Relaxed structures from a DFT study of an adlayer of CH3C on Ni/Si-terminated NiSi(010) (axes b < a < c)

They can include metastable forms and reference structures, such as a clean host or a free molecule. Learned potentials proposed many of the starting structures, and made any amorphous part.

A slab (C16H24Ni40Si40), relaxed in rev-vdW-DF2 with the first 32 atoms held:
120
Lattice="11.2008 0 0 -5.6004 10.3126 0 0 0 22.5" pbc="T T F"
Ni 1.742 0.04 6
Ni 7.342 0.04 6
Si -0.473 0.931 6
Si 5.128 0.931 6
Ni 1.058 2.618 6
Ni 6.659 2.618 6
Si 3.273 3.509 6
Si 8.873 3.509 6
Ni 1.742 5.196 6
Ni 7.343 5.196 6
Si -0.473 6.087 6
Si 5.128 6.087 6
Ni 1.058 7.774 6
Ni 6.659 7.774 6
Si -2.328 8.666 6
Si 3.273 8.666 6
Si 2.328 1.647 7.682
Si 7.928 1.647 7.682
Ni -1.058 2.538 7.682
Ni 4.542 2.538 7.682
Si 0.473 4.225 7.682
Si 6.073 4.225 7.682
Ni -1.742 5.117 7.682
Ni 3.858 5.117 7.682
Si -3.273 6.803 7.682
Si 2.328 6.803 7.682
Ni -1.058 7.695 7.682
Ni 4.542 7.695 7.682
Si 0.473 9.382 7.682
Si 6.073 9.382 7.682
Ni -1.742 10.273 7.682
Ni 3.858 10.273 7.682
Si -0.436 0.885 9.296
Ni 1.038 2.621 9.313
Si 3.232 3.47 9.326
Si 8.847 3.547 9.321
Si -0.438 6.072 9.333
Si 5.175 6.133 9.309
Si -2.342 8.698 9.306
Ni 1.74 0.029 9.363
Ni 7.355 0.05 9.35
Si 5.117 0.934 9.383
Ni 6.641 2.626 9.41
Ni 1.734 5.2 9.372
Ni 7.335 5.223 9.433
Ni 1.07 7.811 9.371
Ni 6.677 7.813 9.408
Si 3.283 8.654 9.355
Ni -1.035 2.501 10.839
Ni 3.868 5.117 10.831
Ni -1.044 7.719 10.88
Si 2.24 1.587 10.974
Si 8.008 1.619 10.996
Si 5.962 4.207 11.045
Ni -1.7 5.116 11.044
Si 2.351 6.817 11.009
Si -3.175 6.887 11.048
Ni 3.905 10.254 10.977
Ni 4.409 2.524 11.092
Si 0.473 4.182 11.066
Ni 4.567 7.664 11.106
Si 6.066 9.439 11.126
Si 0.484 9.488 11.08
Ni -1.73 10.229 11.079
Ni 7.385 5.199 12.438
Ni 6.643 2.531 12.47
Ni 1.773 5.249 12.534
Ni 1.082 7.872 12.526
Ni 0.954 2.521 12.621
Si 8.884 3.402 12.611
Si -0.371 6.107 12.648
Ni 7.403 0.161 12.681
Ni 6.795 7.856 12.741
Si 3.233 8.679 12.695
Si 4.831 5.998 12.811
Ni 1.599 0.155 12.855
Si 3.153 3.417 12.857
Si -1.89 8.617 12.938
Si 4.336 1.077 12.967
Si 10.421 0.8 13.065
C -0.97 2.587 13.641
C 6.042 1.11 13.708
C 3.493 5.028 13.71
C 6.395 6.235 13.729
C 2.674 1.762 13.812
C -0.596 7.561 13.774
C -3.419 8.955 13.935
C 3.725 9.896 13.976
C -0.781 3.048 15.084
H -0.383 4.08 15.132
C 6.713 5.808 15.137
C 6.29 1.442 15.165
C 3.172 5.406 15.155
C -0.241 7.637 15.246
H 7.334 1.745 15.339
C 2.574 1.858 15.337
H 6.347 4.784 15.328
H 7.797 5.81 15.344
H 3.169 6.502 15.288
C -3.518 8.934 15.43
H 5.643 2.268 15.514
H 2.18 5.046 15.471
H 0.635 7.011 15.48
C 3.512 9.831 15.465
H -0.09 2.406 15.649
H 9.456 3.054 15.628
H 0.002 8.669 15.55
H 1.707 1.303 15.723
H 2.474 2.896 15.686
H 2.561 9.335 15.722
H 6.085 0.578 15.823
H 3.467 1.437 15.83
H -3.272 7.937 15.826
H -4.53 9.193 15.786
H 9.117 0.512 15.941
H 3.916 4.992 15.861
H 6.231 6.471 15.877
H -1.074 7.294 15.886
H 4.321 9.244 15.94
H -2.805 9.633 15.895

A slab (C18H27Ni40Si40), relaxed in rev-vdW-DF2 with the first 32 atoms held:
125
Lattice="11.2008 0 0 -5.6004 10.3126 0 0 0 22.5" pbc="T T F"
Ni 1.742 0.04 6
Ni 7.342 0.04 6
Si -0.473 0.931 6
Si 5.128 0.931 6
Ni 1.058 2.618 6
Ni 6.659 2.618 6
Si 3.273 3.509 6
Si 8.873 3.509 6
Ni 1.742 5.196 6
Ni 7.343 5.196 6
Si -0.473 6.087 6
Si 5.128 6.087 6
Ni 1.058 7.774 6
Ni 6.659 7.774 6
Si -2.328 8.666 6
Si 3.273 8.666 6
Si 2.328 1.647 7.682
Si 7.928 1.647 7.682
Ni -1.058 2.538 7.682
Ni 4.542 2.538 7.682
Si 0.473 4.225 7.682
Si 6.073 4.225 7.682
Ni -1.742 5.117 7.682
Ni 3.858 5.117 7.682
Si -3.273 6.803 7.682
Si 2.328 6.803 7.682
Ni -1.058 7.695 7.682
Ni 4.542 7.695 7.682
Si 0.473 9.382 7.682
Si 6.073 9.382 7.682
Ni -1.742 10.273 7.682
Ni 3.858 10.273 7.682
Si -0.467 0.925 9.32
Si 5.159 0.959 9.348
Ni 1.024 2.638 9.317
Si 3.267 3.518 9.316
Ni 1.783 5.232 9.313
Si -0.404 6.054 9.284
Si -2.387 8.689 9.276
Ni 7.374 0.043 9.363
Ni 1.727 0.055 9.366
Ni 6.669 2.63 9.442
Si 8.873 3.486 9.367
Ni 7.327 5.17 9.42
Si 5.115 6.12 9.358
Ni 1.081 7.793 9.379
Ni 6.636 7.789 9.437
Si 3.278 8.613 9.39
Ni -1.051 7.679 10.78
Si 2.302 1.697 10.91
Ni -1.014 2.518 11.045
Si 0.546 4.263 10.952
Ni -1.643 5.069 11.003
Ni 3.823 5.123 10.957
Si -3.145 6.738 10.952
Si 0.433 9.455 11.001
Ni 3.888 10.231 10.976
Ni -1.724 10.28 10.972
Si 7.994 1.618 11.099
Ni 4.449 2.55 11.063
Si 5.977 4.223 11.092
Si -5.11 9.411 11.102
Si 2.273 6.838 11.166
Ni 4.487 7.655 11.183
Ni 6.745 7.658 12.434
Ni 1.957 0.201 12.629
Ni 6.664 2.561 12.647
Ni 1.08 2.686 12.645
Ni 7.376 5.12 12.619
Ni 0.792 7.872 12.567
Si -2.296 8.539 12.596
Ni 7.284 0.021 12.72
Si -0.323 0.915 12.669
Ni 1.654 5.158 12.704
Si -0.592 6.096 12.838
Si 4.358 1.128 12.889
Si 3.274 3.492 12.904
Si -1.558 3.698 12.907
Si 4.77 6.015 12.933
Si 3.729 8.987 12.962
C 5.978 1.004 13.741
C 7.984 3.582 13.702
C -1.118 7.636 13.727
C 2.119 8.539 13.713
C 2.778 1.825 13.772
C -0.029 4.481 13.784
C 6.383 6.317 13.761
C 3.53 5.018 13.906
C 4.598 10.232 14.021
C 6.113 1.065 15.242
C 7.837 3.651 15.203
C 6.689 6.655 15.19
C -1.099 7.94 15.213
C 2.071 8.27 15.2
C 2.569 1.61 15.265
C 0.059 4.466 15.303
C 3.587 4.972 15.428
H -3.438 6.572 15.408
H 1.55 7.326 15.416
H 6.386 7.693 15.42
H -0.54 8.858 15.43
C 10.263 0.153 15.498
H 2.437 0.539 15.499
H 6.788 3.741 15.523
H 7.159 1.002 15.576
H 1.679 2.134 15.64
H 8.37 4.521 15.62
H -2.121 8.106 15.592
H 3.081 8.193 15.637
H 5.559 0.245 15.729
H -0.483 1.125 15.749
H 5.695 1.996 15.658
H 8.264 2.758 15.69
H 0.104 3.439 15.703
H 0.939 5.008 15.674
H 4.561 4.584 15.78
H -0.825 4.94 15.762
H -0.647 7.14 15.817
H 1.541 9.06 15.757
H 3.43 1.966 15.857
H 2.821 4.308 15.851
H 3.452 5.965 15.885
H 6.149 6.001 15.896
H 9.265 0.124 15.969
H 5.258 9.683 16.007

A slab (C18H27Ni40Si40), relaxed in rev-vdW-DF2 with the first 32 atoms held:
125
Lattice="11.2008 0 0 -5.6004 10.3126 0 0 0 22.5" pbc="T T F"
Ni 1.742 0.04 6
Ni 7.342 0.04 6
Si -0.473 0.931 6
Si 5.128 0.931 6
Ni 1.058 2.618 6
Ni 6.659 2.618 6
Si 3.273 3.509 6
Si 8.873 3.509 6
Ni 1.742 5.196 6
Ni 7.343 5.196 6
Si -0.473 6.087 6
Si 5.128 6.087 6
Ni 1.058 7.774 6
Ni 6.659 7.774 6
Si -2.328 8.666 6
Si 3.273 8.666 6
Si 2.328 1.647 7.682
Si 7.928 1.647 7.682
Ni -1.058 2.538 7.682
Ni 4.542 2.538 7.682
Si 0.473 4.225 7.682
Si 6.073 4.225 7.682
Ni -1.742 5.117 7.682
Ni 3.858 5.117 7.682
Si -3.273 6.803 7.682
Si 2.328 6.803 7.682
Ni -1.058 7.695 7.682
Ni 4.542 7.695 7.682
Si 0.473 9.382 7.682
Si 6.073 9.382 7.682
Ni -1.742 10.273 7.682
Ni 3.858 10.273 7.682
Si -0.468 0.926 9.32
Si 5.16 0.959 9.347
Ni 1.024 2.639 9.317
Si 3.267 3.518 9.316
Ni 1.783 5.232 9.313
Si -0.404 6.054 9.285
Si -2.387 8.688 9.276
Ni 7.374 0.043 9.363
Ni 1.727 0.055 9.367
Ni 6.669 2.631 9.441
Si 8.873 3.486 9.367
Ni 7.327 5.17 9.42
Si 5.115 6.12 9.358
Ni 1.081 7.793 9.379
Ni 6.636 7.789 9.437
Si 3.278 8.613 9.39
Ni -1.051 7.679 10.78
Si 2.303 1.697 10.909
Ni -1.015 2.519 11.046
Si 0.546 4.263 10.952
Ni -1.643 5.069 11.004
Ni 3.823 5.123 10.956
Si -3.145 6.737 10.952
Si 0.433 9.455 11.001
Ni 3.887 10.231 10.975
Ni -1.724 10.28 10.97
Si 7.994 1.619 11.099
Ni 4.449 2.55 11.063
Si 5.977 4.223 11.092
Si -5.111 9.411 11.102
Si 2.273 6.838 11.166
Ni 4.486 7.654 11.183
Ni 6.745 7.658 12.434
Ni 1.957 0.201 12.627
Ni 6.664 2.561 12.647
Ni 1.08 2.686 12.644
Ni 7.376 5.12 12.62
Ni 0.791 7.871 12.567
Si -2.296 8.539 12.595
Ni 7.285 0.021 12.72
Si -0.323 0.915 12.668
Ni 1.654 5.158 12.703
Si -0.593 6.097 12.838
Si 4.359 1.127 12.888
Si 3.273 3.49 12.904
Si -1.557 3.698 12.908
Si 4.771 6.012 12.933
Si 3.728 8.987 12.962
C 5.978 1.003 13.741
C 7.984 3.582 13.702
C -1.119 7.637 13.727
C 2.118 8.536 13.713
C 2.778 1.822 13.771
C -0.03 4.484 13.784
C 6.382 6.318 13.762
C 3.53 5.017 13.906
C 4.587 10.238 14.02
C 6.109 1.062 15.242
C 7.833 3.651 15.203
C 6.686 6.658 15.19
C -1.103 7.94 15.214
C 2.071 8.267 15.2
C 2.569 1.602 15.264
C 0.064 4.47 15.303
C 3.584 4.97 15.428
H -3.441 6.585 15.409
H 1.534 7.333 15.419
H 6.372 7.692 15.422
H -0.519 8.841 15.436
C 10.248 0.166 15.496
H 2.468 0.527 15.498
H 6.783 3.738 15.521
H 7.155 1.004 15.578
H 1.66 2.098 15.634
H 8.362 4.523 15.621
H -2.123 8.134 15.585
H 3.081 8.171 15.632
H 5.558 0.239 15.726
H -0.544 1.16 15.741
H 5.686 1.991 15.659
H 8.262 2.759 15.691
H 0.138 3.446 15.704
H 0.93 5.036 15.671
H 2.815 4.307 15.848
H 4.556 4.581 15.782
H -0.831 4.92 15.765
H -0.679 7.126 15.821
H 1.559 9.067 15.759
H 3.415 1.986 15.86
H 3.448 5.962 15.885
H 6.153 5.997 15.896
H 9.256 0.09 15.973
H 5.284 9.729 16.002

A slab (C18H27Ni40Si40), relaxed in rev-vdW-DF2 with the first 32 atoms held:
125
Lattice="11.2008 0 0 -5.6004 10.3126 0 0 0 22.5" pbc="T T F"
Ni 1.742 0.04 6
Ni 7.342 0.04 6
Si -0.473 0.931 6
Si 5.128 0.931 6
Ni 1.058 2.618 6
Ni 6.659 2.618 6
Si 3.273 3.509 6
Si 8.873 3.509 6
Ni 1.742 5.196 6
Ni 7.343 5.196 6
Si -0.473 6.087 6
Si 5.128 6.087 6
Ni 1.058 7.774 6
Ni 6.659 7.774 6
Si -2.328 8.666 6
Si 3.273 8.666 6
Si 2.328 1.647 7.682
Si 7.928 1.647 7.682
Ni -1.058 2.538 7.682
Ni 4.542 2.538 7.682
Si 0.473 4.225 7.682
Si 6.073 4.225 7.682
Ni -1.742 5.117 7.682
Ni 3.858 5.117 7.682
Si -3.273 6.803 7.682
Si 2.328 6.803 7.682
Ni -1.058 7.695 7.682
Ni 4.542 7.695 7.682
Si 0.473 9.382 7.682
Si 6.073 9.382 7.682
Ni -1.742 10.273 7.682
Ni 3.858 10.273 7.682
Ni 7.34 0.05 9.349
Si -0.436 0.924 9.281
Ni 1.026 2.627 9.304
Si 3.247 3.476 9.314
Ni 1.769 5.221 9.309
Si -0.43 6.091 9.316
Si 5.166 6.122 9.318
Si 3.253 8.618 9.34
Si -2.347 8.68 9.316
Ni 1.738 0.03 9.362
Si 5.125 0.931 9.378
Ni 6.644 2.627 9.404
Si 8.871 3.516 9.373
Ni 1.065 7.809 9.402
Ni 6.69 7.792 9.441
Ni 7.351 5.211 9.465
Si 2.245 1.635 10.948
Si 0.52 4.21 10.918
Ni 3.849 5.109 10.862
Ni -1.058 7.712 10.907
Ni 3.858 10.251 10.854
Si 7.97 1.676 11.046
Ni -1.026 2.486 11.02
Ni -1.645 5.132 11.038
Ni 4.423 2.529 11.069
Si 5.975 4.186 11.066
Si -3.198 6.824 11.135
Si 2.325 6.798 11.084
Ni 4.555 7.654 11.097
Si 6.055 9.44 11.087
Si 0.478 9.474 11.094
Ni -1.75 10.233 11.058
Ni 7.375 5.044 12.568
Ni 1.756 5.11 12.586
Ni 1.07 7.863 12.587
Ni 7.412 0.176 12.666
Ni 0.976 2.638 12.7
Ni 6.633 2.577 12.666
Ni 6.792 7.963 12.741
Si 3.27 8.751 12.682
Ni 1.692 0.271 12.806
Si 10.602 0.774 12.759
Si -0.364 5.978 12.82
Si 4.911 6 12.789
Si 4.357 1.121 12.914
Si 3.291 3.446 12.89
Si -1.583 3.693 12.851
Si -1.869 8.542 12.934
C 6.005 0.972 13.734
C 7.989 3.518 13.691
C 0.035 4.276 13.739
C 3.579 5.063 13.744
C 6.449 6.356 13.738
C 2.724 1.812 13.815
C -0.614 7.5 13.821
C 3.778 10.141 13.818
C -3.354 9.059 13.901
C 6.082 0.914 15.243
C 7.912 3.433 15.194
C 3.377 5.498 15.194
C 6.588 6.245 15.226
C 2.636 1.947 15.335
C 0.034 4.105 15.254
H 3.616 6.569 15.315
C -0.265 7.546 15.302
C 3.801 10.056 15.328
C -3.384 9.121 15.4
H -0.334 3.102 15.535
H 2.342 5.381 15.539
H 7.643 6.232 15.547
H 0.589 6.888 15.529
H 5.507 0.057 15.629
H 7.105 0.819 15.624
H 8.377 2.5 15.55
H 6.883 3.452 15.575
H 6.131 5.318 15.598
H 0.025 8.552 15.632
H 1.67 1.588 15.722
H 5.637 1.811 15.707
H 2.745 2.993 15.656
H 1.026 4.205 15.706
H 8.457 4.26 15.677
H -0.62 4.843 15.746
H 6.091 7.081 15.745
H 2.952 9.467 15.714
H 4.721 9.552 15.674
H 9.38 0.73 15.822
H -3.167 8.14 15.847
H -4.354 9.463 15.797
H -2.611 9.801 15.784
H 3.427 1.386 15.851
H 4.023 4.943 15.899
H -1.108 7.223 15.94

A slab (C18H27Ni40Si40), relaxed in rev-vdW-DF2 with the first 32 atoms held:
125
Lattice="11.2008 0 0 -5.6004 10.3126 0 0 0 22.5" pbc="T T F"
Ni 1.742 0.04 6
Ni 7.342 0.04 6
Si -0.473 0.931 6
Si 5.128 0.931 6
Ni 1.058 2.618 6
Ni 6.659 2.618 6
Si 3.273 3.509 6
Si 8.873 3.509 6
Ni 1.742 5.196 6
Ni 7.343 5.196 6
Si -0.473 6.087 6
Si 5.128 6.087 6
Ni 1.058 7.774 6
Ni 6.659 7.774 6
Si -2.328 8.666 6
Si 3.273 8.666 6
Si 2.328 1.647 7.682
Si 7.928 1.647 7.682
Ni -1.058 2.538 7.682
Ni 4.542 2.538 7.682
Si 0.473 4.225 7.682
Si 6.073 4.225 7.682
Ni -1.742 5.117 7.682
Ni 3.858 5.117 7.682
Si -3.273 6.803 7.682
Si 2.328 6.803 7.682
Ni -1.058 7.695 7.682
Ni 4.542 7.695 7.682
Si 0.473 9.382 7.682
Si 6.073 9.382 7.682
Ni -1.742 10.273 7.682
Ni 3.858 10.273 7.682
Si -0.449 0.928 9.307
Ni 1.04 2.632 9.315
Si 3.232 3.504 9.297
Si 8.871 3.528 9.345
Si -0.467 6.059 9.348
Si 5.171 6.099 9.341
Ni 1.009 7.811 9.291
Si -2.317 8.685 9.343
Si 3.231 8.688 9.306
Ni 1.747 0.027 9.376
Ni 7.329 0.062 9.395
Si 5.137 0.877 9.372
Ni 6.661 2.616 9.399
Ni 1.736 5.202 9.37
Ni 7.359 5.21 9.416
Ni 6.688 7.782 9.455
Ni 4.502 2.485 10.926
Si 2.288 6.883 10.883
Ni 3.868 10.287 10.942
Si 2.31 1.607 10.963
Ni -1.044 2.508 10.969
Si 6 4.209 11.031
Ni 3.862 5.143 10.966
Ni -1.022 7.683 10.951
Ni 4.467 7.709 11.009
Si 5.984 9.402 11.015
Si 7.992 1.702 11.057
Si 0.543 4.188 11.095
Ni -1.683 5.061 11.097
Si -3.178 6.796 11.108
Ni -1.725 10.212 11.127
Si 0.496 9.431 11.157
Si 3.116 3.539 12.477
Ni 1.543 0.051 12.617
Ni 7.47 0.144 12.636
Ni 6.614 2.591 12.624
Ni 1.831 5.39 12.588
Ni 1.123 7.751 12.649
Ni 6.608 7.768 12.628
Ni 1.094 2.53 12.657
Ni 7.181 5.215 12.674
Si -0.444 6.086 12.748
Si 3.303 8.649 12.831
Si 4.422 1.238 12.927
Si -1.88 3.606 12.925
Si 4.348 6.317 12.867
Si -1.892 8.549 12.934
Si 10.506 0.902 13.008
C 6.067 0.961 13.697
C 2.731 6.977 13.714
C -3.505 8.905 13.739
C 3.087 2.28 13.827
C -0.577 2.61 13.819
C 7.68 3.692 13.772
C 5.959 6.251 13.752
C -0.704 7.513 13.909
C 3.834 10.009 13.926
C 6.154 0.675 15.178
C 2.573 6.84 15.224
C -3.636 9.283 15.192
C 3.083 2.595 15.302
C -0.291 2.83 15.299
C 7.494 3.609 15.258
C 6.07 6.372 15.25
H 0.425 9.905 15.343
C -0.782 7.31 15.414
H -4.602 9.759 15.424
C 3.706 10.042 15.435
H 2.409 3.431 15.541
H 0.199 3.807 15.467
H 2.313 5.804 15.502
H -2.834 9.979 15.495
H 7.118 0.948 15.62
H 7.955 2.686 15.644
H 4.095 2.896 15.632
H 6.435 3.589 15.56
H 7.115 6.37 15.596
H 5.61 7.306 15.612
H 1.782 7.493 15.613
H 0.374 2.055 15.71
H -0.14 6.48 15.748
H -1.811 7.048 15.718
H 9.271 0.753 15.836
H 5.366 1.184 15.761
H 7.984 4.446 15.784
H 5.553 5.541 15.763
H 3.501 7.094 15.76
H -3.539 8.4 15.847
H 2.817 9.509 15.795
H 2.786 1.737 15.927
H -1.208 2.831 15.912
H 4.579 9.552 15.904
H -0.499 8.204 15.994

A slab (C20H30Ni40Si40), relaxed in rev-vdW-DF2 with the first 32 atoms held:
130
Lattice="11.2008 0 0 -5.6004 10.3126 0 0 0 22.5" pbc="T T F"
Ni 1.742 0.04 6
Ni 7.342 0.04 6
Si -0.473 0.931 6
Si 5.128 0.931 6
Ni 1.058 2.618 6
Ni 6.659 2.618 6
Si 3.273 3.509 6
Si 8.873 3.509 6
Ni 1.742 5.196 6
Ni 7.343 5.196 6
Si -0.473 6.087 6
Si 5.128 6.087 6
Ni 1.058 7.774 6
Ni 6.659 7.774 6
Si -2.328 8.666 6
Si 3.273 8.666 6
Si 2.328 1.647 7.682
Si 7.928 1.647 7.682
Ni -1.058 2.538 7.682
Ni 4.542 2.538 7.682
Si 0.473 4.225 7.682
Si 6.073 4.225 7.682
Ni -1.742 5.117 7.682
Ni 3.858 5.117 7.682
Si -3.273 6.803 7.682
Si 2.328 6.803 7.682
Ni -1.058 7.695 7.682
Ni 4.542 7.695 7.682
Si 0.473 9.382 7.682
Si 6.073 9.382 7.682
Ni -1.742 10.273 7.682
Ni 3.858 10.273 7.682
Ni 1.747 0.029 9.342
Si -0.446 0.914 9.296
Ni 1.022 2.638 9.301
Si 3.252 3.507 9.311
Ni 1.776 5.247 9.306
Si -0.435 6.091 9.31
Si 5.138 6.13 9.338
Si -2.356 8.665 9.313
Ni 7.362 0.028 9.364
Si 5.143 0.92 9.368
Ni 6.651 2.615 9.427
Si 8.845 3.505 9.358
Ni 1.065 7.798 9.389
Ni 6.668 7.782 9.443
Si 3.276 8.609 9.374
Ni 7.331 5.204 9.462
Si 2.292 1.654 10.893
Si 0.538 4.258 10.911
Ni 3.833 5.131 10.905
Ni -1.083 7.684 10.91
Ni 3.888 10.222 10.935
Ni -1.019 2.52 10.984
Ni 4.45 2.523 11.034
Ni -1.658 5.105 11.012
Ni -1.741 10.231 11.036
Si 7.983 1.608 11.077
Si 5.968 4.188 11.075
Si -3.218 6.807 11.125
Si 2.31 6.85 11.133
Si -5.105 9.437 11.06
Si 0.451 9.447 11.055
Ni 4.545 7.671 11.172
Ni 6.638 2.496 12.641
Ni 1.055 2.696 12.632
Ni 7.389 5.014 12.562
Ni 1.744 5.14 12.63
Ni 0.868 7.822 12.598
Ni 1.758 0.284 12.73
Si -0.452 0.975 12.651
Ni 6.766 7.969 12.735
Si 3.319 3.481 12.845
Si -1.591 3.67 12.846
Si -0.44 5.954 12.818
Si 4.872 5.988 12.848
Ni 1.763 10.31 12.751
Si 4.36 1.138 12.892
Si -1.95 8.457 12.923
Si 3.762 8.945 12.953
C 5.973 0.946 13.748
C 7.981 3.476 13.678
C 0.039 4.271 13.718
C 6.451 6.337 13.718
C 2.182 8.46 13.743
C 2.727 1.834 13.761
C 3.615 5.01 13.83
C -0.847 7.373 13.905
C -3.384 9.096 13.878
C 9.88 0.081 13.976
C 7.866 3.383 15.177
C 0.062 4.18 15.238
C 6.653 6.24 15.2
C 2.154 8.24 15.23
C 6.034 0.853 15.253
C 2.567 1.959 15.272
C 3.631 5.161 15.349
H 1.953 7.18 15.43
C -0.809 7.36 15.421
C -3.47 9.207 15.368
C 9.926 0.33 15.459
H 8.338 2.458 15.542
H 6.824 3.379 15.525
H 7.718 6.264 15.475
H 7.058 0.795 15.645
H 1.659 1.454 15.628
H 2.486 3.006 15.581
H 0.055 3.135 15.582
H 6.241 5.305 15.599
H 3.995 6.155 15.647
H -0.097 10.262 15.599
H 10.468 1.258 15.704
H 5.548 1.712 15.746
H 8.376 4.217 15.685
H -0.82 4.668 15.68
H 0.94 4.661 15.684
H 6.151 7.064 15.734
H 3.116 8.471 15.711
H 1.372 8.814 15.744
H -4.431 9.622 15.704
H 3.418 1.531 15.824
H 4.288 4.418 15.835
H 2.641 5.052 15.812
H 0.053 6.815 15.82
H -1.704 6.865 15.834
H -2.674 9.85 15.767
H 8.923 0.421 15.905
H -3.345 8.233 15.856
H -0.785 8.37 15.856
H 4.816 9.82 16.005

A slab (C20H30Ni40Si40), relaxed in rev-vdW-DF2 with the first 32 atoms held:
130
Lattice="11.2008 0 0 -5.6004 10.3126 0 0 0 22.5" pbc="T T F"
Ni 1.742 0.04 6
Ni 7.342 0.04 6
Si -0.473 0.931 6
Si 5.128 0.931 6
Ni 1.058 2.618 6
Ni 6.659 2.618 6
Si 3.273 3.509 6
Si 8.873 3.509 6
Ni 1.742 5.196 6
Ni 7.343 5.196 6
Si -0.473 6.087 6
Si 5.128 6.087 6
Ni 1.058 7.774 6
Ni 6.659 7.774 6
Si -2.328 8.666 6
Si 3.273 8.666 6
Si 2.328 1.647 7.682
Si 7.928 1.647 7.682
Ni -1.058 2.538 7.682
Ni 4.542 2.538 7.682
Si 0.473 4.225 7.682
Si 6.073 4.225 7.682
Ni -1.742 5.117 7.682
Ni 3.858 5.117 7.682
Si -3.273 6.803 7.682
Si 2.328 6.803 7.682
Ni -1.058 7.695 7.682
Ni 4.542 7.695 7.682
Si 0.473 9.382 7.682
Si 6.073 9.382 7.682
Ni -1.742 10.273 7.682
Ni 3.858 10.273 7.682
Ni 1.751 0.017 9.341
Si -0.426 0.939 9.275
Ni 1.045 2.636 9.321
Si 3.286 3.505 9.35
Ni 1.785 5.211 9.299
Si -0.421 6.073 9.306
Si 3.219 8.633 9.299
Si -2.331 8.66 9.326
Ni 7.322 0.06 9.368
Si 5.14 0.926 9.375
Ni 6.631 2.649 9.415
Si 8.858 3.535 9.357
Si 5.116 6.084 9.395
Ni 1.05 7.806 9.364
Ni 7.333 5.207 9.455
Ni 6.68 7.765 9.456
Ni 3.832 10.273 10.812
Si 2.29 1.599 10.916
Ni -0.996 7.688 10.921
Si 7.959 1.723 11.038
Ni -1.032 2.54 10.995
Si 0.591 4.25 10.959
Ni -1.612 5.119 11.042
Si 2.31 6.782 11.023
Ni 4.489 7.703 10.989
Si 6.007 9.412 11.021
Ni -1.702 10.196 11.038
Ni 4.449 2.499 11.091
Si 5.945 4.239 11.104
Ni 3.787 5.102 11.056
Si -3.142 6.801 11.078
Si 0.544 9.424 11.176
Si 10.619 0.867 12.625
Ni 0.995 2.603 12.633
Ni 7.327 5.164 12.606
Ni 6.712 7.813 12.6
Ni 1.647 0.152 12.698
Ni 7.48 0.223 12.652
Ni 6.627 2.635 12.687
Ni 1.164 7.703 12.688
Ni 1.743 5.063 12.783
Si 3.435 8.84 12.798
Si 4.386 1.012 12.924
Si 3.262 3.284 12.913
Si -1.578 3.697 12.862
Si -0.398 5.996 12.856
Si -1.848 8.532 12.908
Si 4.197 6.029 13.182
C 6.038 6.302 13.596
C 6.054 0.989 13.725
C 2.652 1.573 13.747
C 7.979 3.564 13.683
C 9.446 0.049 13.786
C 0.014 4.301 13.774
C 2.908 7.331 13.779
C -3.443 8.93 13.776
C -0.669 7.498 13.891
C 3.612 4.547 14.144
C 6.355 6.226 15.071
C 6.162 0.866 15.227
C 2.376 1.679 15.241
C 7.864 3.537 15.188
C 9.608 0.184 15.291
C 0.041 4.204 15.293
H 7.435 6.283 15.268
C 2.685 7.499 15.274
C -3.503 8.971 15.274
C -0.645 7.47 15.413
H 1.516 1.064 15.537
H 2.123 2.704 15.517
H 6.823 3.475 15.536
H 6.007 5.283 15.507
H 2.016 8.343 15.494
H 0.302 10.154 15.541
H 7.171 1.068 15.6
H 9.852 1.218 15.588
H 8.397 2.663 15.594
H -0.015 3.159 15.638
H 5.87 7.043 15.636
H 8.315 4.424 15.661
C 3.69 4.492 15.656
H -0.813 4.735 15.742
H 0.944 4.651 15.729
H 2.242 6.6 15.723
H -3.298 7.99 15.715
H -4.481 9.301 15.657
H -2.735 9.642 15.684
H 4.835 9.864 15.655
H 5.472 1.548 15.757
H 0.222 6.927 15.804
H -1.539 6.97 15.827
H 3.636 7.688 15.805
H 3.235 1.383 15.865
H -0.621 8.478 15.854
H 3.117 10.193 15.855
H 4.329 3.654 15.986
H 4.112 5.408 16.086
H 2.723 4.352 16.162
